Relaxed structures: In2Se3-tet on PtSeS

In the stack, the two sheets are strained by up to about 3% to share a cell.

The stack (In6Pt4S4Se13), relaxed in r2SCAN+rVV10:
27
Lattice="7.0998 0 0 -3.5499 6.1486 0 0 0 26.6715" pbc="T T F"
Se 1.776 1.026 6.966
Se 5.327 1.022 6.966
Se -0.004 4.097 6.962
Se 3.549 4.102 6.966
Pt 0.003 0.001 8.359
Pt 1.772 3.076 8.352
Pt 5.323 3.073 8.353
Pt 0 6.145 8.352
S 3.543 2.045 9.585
S -0.002 2.051 9.61
S -1.775 5.121 9.61
S 1.783 5.129 9.61
Se 0.307 0.168 12.954
Se 3.866 2.224 13.001
Se 0.305 4.271 12.952
In 5.049 0.161 14.171
In 1.482 2.222 14.165
In -2.052 4.281 14.172
Se 5.044 0.167 16.686
Se 1.492 2.219 16.682
Se -2.055 4.272 16.688
In 2.676 0.166 18.347
In -0.87 2.22 18.346
In 2.676 4.269 18.347
Se 0.309 0.17 19.636
Se 3.86 2.219 19.634
Se 0.312 4.268 19.637
